Relaxed structures: Pnma K2SO4(100) on Pbam Ca2SnO4(010)

1 cell of K2SO4(100) on 3 of Ca2SnO4(010), with [010] along [100]; the film is strained by +1.3% and −1.2% in the plane and +0.3% along its normal. The learned potential PET-MAD placed the film on the substrate, for up to three pairs of terminations. DFT then relaxed up to 6 Å on each side of the interface, with the rest of the substrate held and the rest of the film rigid, and the same atoms of each slab alone.

The interface (24 Ca, 20 K, 88 O, 10 S and 12 Sn atoms), relaxed in r2SCAN+rVV10:
154
Lattice="0 5.7479 0 -9.8038 0 0 0 0 51.2" pbc="T T F"
O -8.172 3.879 6.634
O -4.905 3.879 6.634
O -1.637 3.879 6.634
Ca -6.538 5.237 6.871
Ca -3.27 5.237 6.871
Ca -0.002 5.237 6.871
O -6.536 1.515 7.94
O -3.268 1.515 7.94
O 0 1.515 7.94
Sn -8.17 2.851 8.37
Sn -4.902 2.851 8.37
Sn -1.634 2.851 8.37
O -6.537 4.139 8.95
O -3.268 4.139 8.95
O -0.001 4.139 8.95
Ca -9.803 0.41 10.191
Ca -6.535 0.41 10.191
Ca -3.267 0.41 10.191
O -8.17 2.075 10.252
O -4.902 2.075 10.252
O -1.634 2.075 10.252
O -8.171 4.96 11.369
O -4.903 4.96 11.369
O -1.635 4.96 11.369
Ca -6.536 3.277 11.465
Ca -3.268 3.277 11.465
Ca 0 3.277 11.465
O -6.536 1.305 12.748
O -3.268 1.305 12.748
O 0 1.305 12.748
Sn -8.17 0 13.224
Sn -4.902 0 13.224
Sn -1.634 0 13.224
O -6.536 4.443 13.699
O -3.268 4.443 13.699
O 0 4.443 13.699
Ca -6.536 2.471 14.982
Ca -3.268 2.471 14.982
Ca 0 2.471 14.982
O -8.17 0.786 15.094
O -4.902 0.786 15.094
O -1.634 0.786 15.094
O -8.17 3.66 16.193
O -4.902 3.66 16.193
O -1.634 3.66 16.193
Ca -6.536 5.345 16.305
Ca -3.268 5.345 16.305
Ca 0 5.345 16.305
O -6.536 1.569 17.588
O -3.268 1.569 17.588
O 0 1.569 17.588
Sn -8.17 2.874 18.064
Sn -4.902 2.874 18.064
Sn -1.634 2.874 18.064
O -6.536 4.179 18.539
O -3.268 4.179 18.539
O 0 4.179 18.539
Ca -6.536 0.411 19.837
Ca -3.268 0.41 19.838
Ca -0.005 0.409 19.836
O -8.171 2.088 19.923
O -4.901 2.093 19.925
O -1.636 2.092 19.925
O -8.173 4.935 21.043
O -4.909 4.968 21.049
Ca -6.527 3.289 21.088
Ca -3.268 3.292 21.133
Ca -0.013 3.283 21.102
O -1.628 4.968 21.052
O -9.796 1.28 22.345
O -6.552 1.282 22.339
O -3.271 1.298 22.361
Sn -4.877 0.033 22.915
Sn -1.655 0.024 22.924
Sn -8.183 5.735 22.895
O -3.268 4.426 23.343
O -6.52 4.441 23.405
O -0.02 4.422 23.41
Ca -6.585 2.405 24.424
Ca -9.771 2.39 24.475
O -8.176 0.906 24.669
O -1.63 1.047 24.663
O -4.923 1.069 24.66
Ca -3.278 2.49 24.656
K -6.394 5.3 26.112
O -3.803 4.072 26.431
K -0.494 5.409 26.573
O -7.073 2.791 26.786
O -9.497 2.659 26.888
O -2.922 0.367 27.512
O -8.138 0.784 27.642
S -8.231 2.251 27.573
S -3.581 4.812 27.709
O -4.91 5.051 28.35
K -4.92 2.11 28.479
O -2.774 3.949 28.597
O -8.199 2.795 28.941
K -1.129 2.257 29.583
K -7.205 5.121 29.648
O -0.185 5.202 29.952
K -3.384 5.109 30.999
O -5.718 3.5 31.145
O -5.808 1.083 31.174
O -3.67 2.204 31.157
S -0.158 5.176 31.425
S -5.066 2.274 31.668
O -0.856 0.633 31.945
O -0.822 3.953 31.947
O -8.555 5.17 31.927
K -8.287 2.294 32.142
O -5.09 2.306 33.145
K -6.235 5.157 33.31
K -2.299 2.309 33.497
O -3.44 5.158 33.661
K -0.25 5.175 34.662
O -7.683 1.091 34.852
O -9.784 2.304 34.882
O -7.713 3.519 34.86
S -3.479 5.17 35.135
S -8.381 2.297 35.37
O -2.805 0.639 35.645
O -4.881 5.182 35.624
O -2.784 3.96 35.652
K -5.154 2.303 35.845
O -8.339 2.285 36.843
K -7.2 5.19 37.007
K -1.333 2.282 37.198
O -0.188 5.178 37.36
K -3.387 5.17 38.364
O -5.722 1.08 38.559
O -3.654 2.299 38.578
O -5.759 3.507 38.56
S -0.153 5.172 38.834
S -5.057 2.301 39.072
O -0.838 3.957 39.348
O -8.557 5.176 39.334
O -0.846 0.632 39.356
K -8.286 2.299 39.544
O -5.088 2.304 40.551
K -6.206 5.17 40.806
K -2.337 2.302 40.933
O -3.319 5.171 41.224
K -0.18 5.172 41.932
O -7.778 1.093 42.191
O -7.778 3.507 42.21
O -0.067 2.299 42.261
S -8.451 2.296 42.736
S -3.416 5.176 42.706
O -4.827 5.168 43.138
O -2.739 0.652 43.226
K -5.353 2.299 43.204
O -2.718 3.968 43.235
O -8.431 2.284 44.214
K -1.281 2.295 44.577

The strained slab of Pnma K2SO4(100) alone (20 K, 40 O and 10 S atoms), relaxed in r2SCAN+rVV10:
70
Lattice="0 5.7479 0 -9.8038 0 0 0 0 32" pbc="T T F"
K -6.232 5.184 6.689
O -3.563 5.218 7.065
O -7.347 3.211 7.893
O -7.945 0.86 8.011
K -0.542 5.236 8.037
O -9.682 2.547 8.113
S -8.292 2.229 8.496
S -3.588 5.25 8.539
O -5.01 5.287 9.006
O -2.892 0.706 9.053
O -2.937 4.045 9.105
K -5.076 2.364 9.344
O -8.141 2.268 9.975
K -7.266 5.159 10.312
K -1.302 2.362 10.428
O -0.195 5.204 10.709
K -3.398 5.213 11.728
O -5.752 1.108 11.921
O -3.667 2.33 11.928
O -5.761 3.533 11.907
S -0.163 5.204 12.189
S -5.068 2.325 12.428
O -0.864 0.663 12.701
O -0.829 3.983 12.704
O -8.563 5.2 12.683
K -8.294 2.324 12.899
O -5.098 2.336 13.902
K -6.243 5.187 14.066
K -2.306 2.339 14.253
O -3.448 5.188 14.418
K -0.258 5.205 15.418
O -7.69 1.121 15.608
O -9.792 2.334 15.639
O -7.721 3.549 15.617
S -3.486 5.2 15.891
S -8.389 2.327 16.126
O -2.812 0.669 16.401
O -2.792 3.99 16.408
O -4.889 5.212 16.381
K -5.161 2.333 16.601
O -8.347 2.315 17.599
K -7.208 5.22 17.763
K -1.341 2.312 17.954
O -0.196 5.208 18.117
K -3.394 5.2 19.12
O -5.73 1.11 19.315
O -3.661 2.329 19.334
O -5.767 3.537 19.317
S -0.161 5.202 19.59
S -5.064 2.331 19.829
O -0.853 0.662 20.113
O -0.846 3.987 20.105
O -8.565 5.205 20.09
K -8.294 2.329 20.3
O -5.096 2.334 21.308
K -6.214 5.2 21.563
K -2.345 2.332 21.689
O -3.326 5.201 21.98
K -0.188 5.202 22.688
O -7.785 1.123 22.948
O -0.074 2.329 23.017
O -7.786 3.537 22.967
S -8.458 2.326 23.492
S -3.423 5.206 23.462
O -4.835 5.198 23.895
O -2.747 0.682 23.982
K -5.361 2.329 23.96
O -2.726 3.998 23.991
O -8.438 2.314 24.97
K -1.289 2.325 25.333

The interface (24 Ca, 20 K, 88 O, 10 S and 12 Sn atoms), relaxed in r2SCAN+rVV10:
154
Lattice="0 5.7479 0 -9.8038 0 0 0 0 51.2" pbc="T T F"
O -6.536 1.084 6.625
O -3.268 1.084 6.625
O 0 1.084 6.625
Sn -8.171 5.712 7.236
Sn -4.903 5.712 7.236
Sn -1.635 5.712 7.236
O -6.536 4.421 7.604
O -3.268 4.421 7.604
O 0 4.421 7.604
Ca -6.536 2.467 8.806
Ca -3.268 2.467 8.806
Ca 0 2.467 8.806
O -8.171 0.795 9.061
O -4.904 0.795 9.061
O -1.635 0.795 9.061
O -8.172 3.655 10.072
O -4.904 3.655 10.072
O -1.636 3.655 10.072
Ca -6.537 5.342 10.258
Ca -3.269 5.342 10.258
Ca -0.001 5.342 10.258
O -6.536 1.569 11.504
O -3.268 1.569 11.504
O 0 1.569 11.504
Sn -8.17 2.874 11.946
Sn -4.902 2.874 11.946
Sn -1.634 2.874 11.946
O -6.536 4.179 12.421
O -3.268 4.179 12.421
O 0 4.179 12.421
Ca -6.536 0.403 13.705
Ca -3.268 0.403 13.705
Ca 0 0.403 13.705
O -8.17 2.088 13.816
O -4.902 2.088 13.816
O -1.634 2.088 13.816
O -8.17 4.962 14.916
O -4.902 4.962 14.916
O -1.634 4.962 14.916
Ca -6.536 3.277 15.027
Ca -3.268 3.277 15.027
Ca 0 3.277 15.027
O -6.536 1.305 16.311
O -3.268 1.305 16.311
O 0 1.305 16.311
Sn -8.17 0 16.786
Sn -4.902 0 16.786
Sn -1.634 0 16.786
O -6.536 4.443 17.261
O -3.268 4.443 17.261
O 0 4.443 17.261
Ca -6.536 2.471 18.545
Ca -3.268 2.471 18.545
Ca 0 2.471 18.545
O -8.17 0.786 18.657
O -4.902 0.786 18.657
O -1.634 0.786 18.657
O -8.176 3.658 19.717
O -4.886 3.654 19.748
O -1.644 3.656 19.761
Ca -6.531 5.33 19.815
Ca -0.008 5.34 19.845
Ca -3.265 5.353 19.896
O -6.536 1.582 21.102
O -0.011 1.583 21.138
O -3.262 1.577 21.194
Sn -8.178 2.882 21.584
Sn -4.884 2.887 21.628
Sn -1.646 2.896 21.649
O -9.798 4.191 22.046
O -6.54 4.177 22.018
O -3.271 4.197 22.103
Ca -6.533 0.42 23.183
Ca -0.006 0.444 23.29
Ca -3.269 0.451 23.513
O -4.939 2.14 23.526
O -8.162 2.151 23.487
O -1.613 2.171 23.564
Ca -6.57 3.547 24.481
Ca -9.763 3.57 24.541
O -4.942 5.021 24.54
O -8.15 5.143 24.469
O -1.592 5.06 24.58
Ca -3.269 3.514 24.67
K -6.387 0.649 26.193
O -3.658 1.688 26.38
K -0.553 0.534 26.751
O -7.019 3.176 26.876
O -9.449 3.254 26.971
S -8.194 3.703 27.643
O -2.909 5.457 27.649
S -3.526 1.051 27.72
O -8.136 5.174 27.674
O -4.88 0.902 28.334
K -4.887 3.779 28.531
O -2.717 1.942 28.579
O -8.15 3.194 29.027
K -1.114 3.671 29.6
K -7.167 0.823 29.669
O -0.147 0.732 29.968
K -3.336 0.814 31.01
O -5.672 2.431 31.16
O -3.622 3.717 31.177
O -5.753 4.85 31.185
S -0.117 0.757 31.44
S -5.019 3.656 31.685
O -8.515 0.762 31.942
O -0.781 1.98 31.963
O -0.815 5.3 31.96
K -8.246 3.639 32.157
O -5.049 3.627 33.161
K -6.194 0.776 33.325
K -2.258 3.623 33.512
O -3.399 0.774 33.677
K -0.209 0.758 34.678
O -7.672 2.414 34.876
O -9.744 3.628 34.898
O -7.642 4.842 34.867
S -3.438 0.763 35.15
S -8.34 3.635 35.385
O -4.841 0.75 35.64
O -2.743 1.973 35.667
O -2.764 5.294 35.66
K -5.113 3.63 35.86
O -8.299 3.648 36.858
K -7.16 0.743 37.022
K -1.293 3.651 37.213
O -0.148 0.755 37.376
K -3.346 0.763 38.379
O -5.718 2.426 38.576
O -3.613 3.634 38.593
O -5.681 4.853 38.574
S -0.113 0.76 38.849
S -5.016 3.632 39.088
O -8.516 0.757 39.349
O -0.797 1.976 39.364
O -0.805 5.301 39.372
K -8.245 3.634 39.559
O -5.047 3.629 40.567
K -6.165 0.763 40.822
K -2.297 3.631 40.948
O -3.278 0.761 41.239
K -0.14 0.761 41.947
O -7.737 2.425 42.226
O -7.737 4.839 42.207
O -0.026 3.634 42.276
S -3.375 0.756 42.721
S -8.41 3.637 42.751
O -4.787 0.765 43.154
O -2.678 1.965 43.25
K -5.312 3.634 43.219
O -2.698 5.281 43.241
O -8.39 3.648 44.229
K -1.241 3.638 44.592

The interface (24 Ca, 20 K, 88 O, 10 S and 12 Sn atoms), relaxed in r2SCAN+rVV10:
154
Lattice="0 5.7479 0 -9.8038 0 0 0 0 51.2" pbc="T T F"
O -8.172 3.879 6.832
O -4.905 3.879 6.832
O -1.637 3.879 6.832
Ca -6.538 5.237 7.069
Ca -3.27 5.237 7.069
Ca -0.002 5.237 7.069
O -6.536 1.515 8.138
O -3.268 1.515 8.138
O 0 1.515 8.138
Sn -8.17 2.851 8.568
Sn -4.902 2.851 8.568
Sn -1.634 2.851 8.568
O -6.537 4.139 9.148
O -3.268 4.139 9.148
O -0.001 4.139 9.148
Ca -9.803 0.41 10.389
Ca -6.535 0.41 10.389
Ca -3.267 0.41 10.389
O -8.17 2.075 10.45
O -4.902 2.075 10.45
O -1.634 2.075 10.45
O -8.171 4.96 11.566
O -4.903 4.96 11.566
O -1.635 4.96 11.566
Ca -6.536 3.277 11.663
Ca -3.268 3.277 11.663
Ca 0 3.277 11.663
O -6.536 1.305 12.946
O -3.268 1.305 12.946
O 0 1.305 12.946
Sn -8.17 0 13.421
Sn -4.902 0 13.421
Sn -1.634 0 13.421
O -6.536 4.443 13.897
O -3.268 4.443 13.897
O 0 4.443 13.897
Ca -6.536 2.471 15.18
Ca -3.268 2.471 15.18
Ca 0 2.471 15.18
O -8.17 0.786 15.292
O -4.902 0.786 15.292
O -1.634 0.786 15.292
O -8.17 3.66 16.391
O -4.902 3.66 16.391
O -1.634 3.66 16.391
Ca -6.536 5.345 16.503
Ca -3.268 5.345 16.503
Ca 0 5.345 16.503
O -6.536 1.569 17.786
O -3.268 1.569 17.786
O 0 1.569 17.786
Sn -8.17 2.874 18.262
Sn -4.902 2.874 18.262
Sn -1.634 2.874 18.262
O -6.536 4.179 18.737
O -3.268 4.179 18.737
O 0 4.179 18.737
Ca -9.796 0.419 20.035
Ca -6.535 0.411 20.037
Ca -3.273 0.412 20.029
O -8.164 2.098 20.124
O -4.907 2.095 20.124
O -1.632 2.09 20.12
O -1.632 4.942 21.224
Ca -9.789 3.306 21.262
Ca -6.537 3.297 21.33
Ca -3.278 3.286 21.295
O -8.166 4.979 21.264
O -4.903 4.97 21.255
O -3.261 1.285 22.526
O -0.001 1.289 22.517
O -6.535 1.313 22.584
Sn -8.141 0.044 23.142
Sn -4.91 0.025 23.125
Sn -1.65 5.747 23.072
O -6.541 4.44 23.567
O -3.274 4.422 23.578
O -9.787 4.475 23.603
Ca -0.041 2.413 24.536
Ca -3.24 2.424 24.691
O -1.659 0.92 24.84
Ca -6.475 2.499 24.816
O -4.869 1.027 24.862
O -8.174 1.083 24.913
K -0.145 5.387 26.437
K -3.499 5.496 26.738
O -0.406 2.734 26.779
O -2.819 2.772 26.987
O -5.95 3.619 26.963
S -1.549 2.561 27.743
K -7.899 1.773 27.763
O -7.926 4.748 27.771
O -5.792 0.137 27.871
S -6.465 4.578 27.997
O -1.507 1.189 28.291
O -1.42 3.565 28.797
O -6.264 4.022 29.346
K -4.931 1.799 29.824
K -9.157 4.622 30.144
O -7.993 1.707 30.274
K -1.411 1.797 31.22
O -3.758 0.088 31.49
O -3.654 3.405 31.464
O -1.607 4.72 31.525
S -7.93 1.73 31.753
S -3.017 4.643 31.977
O -6.527 1.73 32.24
O -8.597 0.513 32.261
O -8.631 2.94 32.258
K -6.258 4.602 32.455
O -3.061 4.613 33.459
K -4.206 1.717 33.623
K -0.27 4.617 33.81
O -1.411 1.718 33.975
K -8.025 1.734 34.975
O -5.685 0.078 35.174
O -5.654 3.398 35.165
O -7.756 4.612 35.195
S -1.45 1.729 35.448
S -6.352 4.605 35.683
O -2.853 1.742 35.937
O -0.755 0.519 35.965
O -0.776 2.947 35.958
K -3.125 4.611 36.158
O -6.311 4.592 37.156
K -5.172 1.75 37.32
K -9.108 4.589 37.511
O -7.963 1.738 37.673
K -1.358 1.73 38.677
O -3.731 0.067 38.874
O -3.694 3.387 38.872
O -1.625 4.607 38.891
S -7.928 1.732 39.147
S -3.025 4.609 39.388
O -6.526 1.737 39.632
O -8.607 0.516 39.672
O -8.617 2.939 39.679
K -6.227 4.609 39.841
O -3.07 4.612 40.862
K -4.237 1.732 40.983
K -0.25 4.61 41.294
O -1.547 1.721 41.364
O -5.859 0.084 42.442
K -8.214 1.737 42.389
O -5.842 3.391 42.437
S -1.539 1.73 42.853
O -7.774 4.597 43.246
S -6.307 4.607 43.168
O -0.85 0.52 43.34
O -0.854 2.948 43.327
O -2.954 1.731 43.359
K -3 4.607 43.475
K -5.269 1.734 44.523
O -5.659 4.608 44.515

The strained slab of Pnma K2SO4(100) alone (20 K, 40 O and 10 S atoms), relaxed in r2SCAN+rVV10:
70
Lattice="0 5.7479 0 -9.8038 0 0 0 0 32" pbc="T T F"
O -0.784 1.897 7.04
K -0.308 4.771 7.037
K -7.867 1.895 8.094
O -5.712 0.237 8.247
O -5.709 3.556 8.241
O -7.812 4.769 8.209
O -2.848 1.89 8.388
S -1.378 1.896 8.408
S -6.399 4.769 8.721
O -0.891 0.678 9.121
O -0.901 3.121 9.118
K -3.257 4.774 9.189
O -6.413 4.765 10.209
K -5.114 1.899 10.282
K -9.106 4.77 10.578
O -7.937 1.9 10.703
K -1.291 1.897 11.721
O -3.664 0.23 11.879
O -3.659 3.555 11.889
O -1.575 4.771 11.943
S -7.896 1.897 12.179
S -2.98 4.77 12.415
O -8.566 0.677 12.695
O -6.495 1.894 12.674
O -8.599 3.105 12.692
K -6.227 4.766 12.889
O -3.03 4.778 13.893
K -4.175 1.881 14.057
K -0.238 4.781 14.244
O -1.38 1.882 14.409
K -7.994 1.899 15.409
O -5.653 0.243 15.608
O -5.622 3.563 15.599
O -7.724 4.776 15.629
S -1.419 1.894 15.882
S -6.321 4.769 16.117
O -0.724 0.684 16.399
O -2.821 1.906 16.372
O -0.745 3.111 16.392
K -3.094 4.775 16.592
O -6.279 4.756 17.59
K -5.14 1.914 17.754
K -9.077 4.753 17.945
O -7.932 1.902 18.108
K -1.326 1.894 19.111
O -3.699 0.231 19.308
O -3.662 3.552 19.306
O -1.593 4.771 19.325
S -7.897 1.896 19.581
S -2.993 4.773 19.822
O -8.576 0.681 20.106
O -6.495 1.901 20.066
O -8.586 3.104 20.113
K -6.196 4.773 20.275
O -3.039 4.776 21.296
K -4.205 1.896 21.417
K -0.219 4.774 21.727
O -1.515 1.886 21.798
K -8.183 1.901 22.823
O -5.827 0.249 22.876
O -5.81 3.556 22.871
S -1.507 1.894 23.287
S -6.275 4.771 23.602
O -7.743 4.761 23.68
O -0.819 0.684 23.774
O -2.922 1.896 23.793
O -0.822 3.112 23.761
K -2.968 4.771 23.909
O -5.628 4.772 24.949
K -5.237 1.898 24.957
